Relaxed surfaces of HfNiSi (Pnma)

Miller indices refer to the conventional cell with roughly a = 6.4 Å, b = 3.9 Å, c = 7.2 Å. A slab's termination, or an adsorbate's site, needn't be the most stable one. Unless it was free, the lattice is the bulk crystal's, which may come from another functional.

A (101) slab (8 Hf, 8 Ni and 8 Si atoms), relaxed in r2SCAN:
24
Lattice="3.7707 0 0 0 9.6133 0 0 0 23.0362" pbc="T T F"
Si 0.943 0.103 7.775
Hf 2.828 2.015 7.802
Hf 0.943 6.869 7.871
Si 0.943 3.849 8.434
Ni 2.828 5.055 8.372
Ni 2.828 8.815 8.544
Ni 0.943 1.706 9.609
Si 2.828 6.82 9.785
Ni 0.943 5.596 10.232
Si 2.828 0.91 10.636
Hf 2.828 3.638 10.61
Hf 0.943 8.56 10.587
Hf 0.943 1.724 12.426
Si 0.943 4.452 12.4
Hf 2.828 6.415 12.45
Ni 2.828 9.379 12.804
Si 0.943 8.155 13.251
Ni 2.828 3.656 13.428
Ni 0.943 6.16 14.492
Si 2.828 1.512 14.603
Ni 0.943 0.307 14.664
Hf 0.943 3.347 15.234
Hf 2.828 8.106 15.165
Si 2.828 5.259 15.261

A (101) slab with H added as an adsorbate (1 H, 16 Hf, 16 Ni and 16 Si atoms), relaxed in r2SCAN with the first 24 atoms held:
49
Lattice="7.5415 0 0 0 9.6133 0 0 0 23.0362" pbc="T T F"
Si 0.943 0.103 6.525
Si 4.713 0.103 6.525
Hf 2.828 2.015 6.552
Hf 6.599 2.015 6.552
Hf 0.943 6.869 6.621
Hf 4.713 6.869 6.621
Ni 2.828 5.055 7.122
Ni 6.599 5.055 7.122
Si 0.943 3.849 7.184
Si 4.713 3.849 7.184
Ni 2.828 8.815 7.294
Ni 6.599 8.815 7.294
Ni 0.943 1.706 8.359
Ni 4.713 1.706 8.359
Si 2.828 6.82 8.535
Si 6.599 6.82 8.535
Ni 0.943 5.596 8.982
Ni 4.713 5.596 8.982
Hf 0.943 8.56 9.337
Hf 4.713 8.56 9.337
Si 2.828 0.91 9.386
Si 6.599 0.91 9.386
Hf 2.828 3.638 9.36
Hf 6.599 3.638 9.36
Si 0.943 4.449 11.147
Hf 0.943 1.719 11.209
Hf 4.713 1.733 11.175
Si 4.713 4.454 11.155
Hf 2.833 6.41 11.197
Hf 6.594 6.41 11.197
Ni 2.828 9.382 11.593
Ni 6.599 9.382 11.593
Si 0.943 8.135 11.961
Si 4.713 8.145 12.021
Ni 2.828 3.658 12.175
Ni 6.599 3.658 12.175
Ni 0.943 6.131 13.202
Ni 4.713 6.148 13.235
Si 2.842 1.54 13.348
Si 6.585 1.54 13.348
Ni 4.713 0.302 13.429
Ni 0.943 0.295 13.462
Hf 2.808 8.098 13.926
Hf 6.619 8.098 13.926
Hf 0.943 3.365 14.003
Hf 4.713 3.358 13.996
Si 2.827 5.268 14.029
Si 6.599 5.268 14.029
H 0.943 8.919 14.774

A (101) slab with H added as an adsorbate (1 H, 16 Hf, 16 Ni and 16 Si atoms), relaxed in r2SCAN with the first 24 atoms held:
49
Lattice="7.5415 0 0 0 9.6133 0 0 0 23.0362" pbc="T T F"
Si 0.943 0.103 6.525
Si 4.713 0.103 6.525
Hf 2.828 2.015 6.552
Hf 6.599 2.015 6.552
Hf 0.943 6.869 6.621
Hf 4.713 6.869 6.621
Ni 2.828 5.055 7.122
Ni 6.599 5.055 7.122
Si 0.943 3.849 7.184
Si 4.713 3.849 7.184
Ni 2.828 8.815 7.294
Ni 6.599 8.815 7.294
Ni 0.943 1.706 8.359
Ni 4.713 1.706 8.359
Si 2.828 6.82 8.535
Si 6.599 6.82 8.535
Ni 0.943 5.596 8.982
Ni 4.713 5.596 8.982
Hf 0.943 8.56 9.337
Hf 4.713 8.56 9.337
Si 2.828 0.91 9.386
Si 6.599 0.91 9.386
Hf 2.828 3.638 9.36
Hf 6.599 3.638 9.36
Si 0.943 4.434 11.107
Si 4.713 4.482 11.132
Hf 0.943 1.744 11.155
Hf 4.713 1.758 11.158
Hf 2.777 6.43 11.259
Hf 6.65 6.43 11.259
Ni 2.83 9.408 11.56
Ni 6.596 9.408 11.56
Si 0.943 8.211 12.029
Si 4.713 8.194 12.013
Ni 2.829 3.683 12.138
Ni 6.597 3.683 12.138
Ni 4.713 6.303 13.33
Ni 4.713 0.395 13.403
Ni 0.943 0.46 13.352
Si 2.841 1.597 13.361
Si 6.586 1.597 13.361
Ni 0.943 6.524 13.733
Hf 0.943 3.455 13.934
Si 2.819 5.324 13.941
Si 6.608 5.324 13.941
Hf 4.713 3.449 13.955
Hf 2.842 8.22 13.974
Hf 6.585 8.22 13.974
H 0.943 7.63 14.945
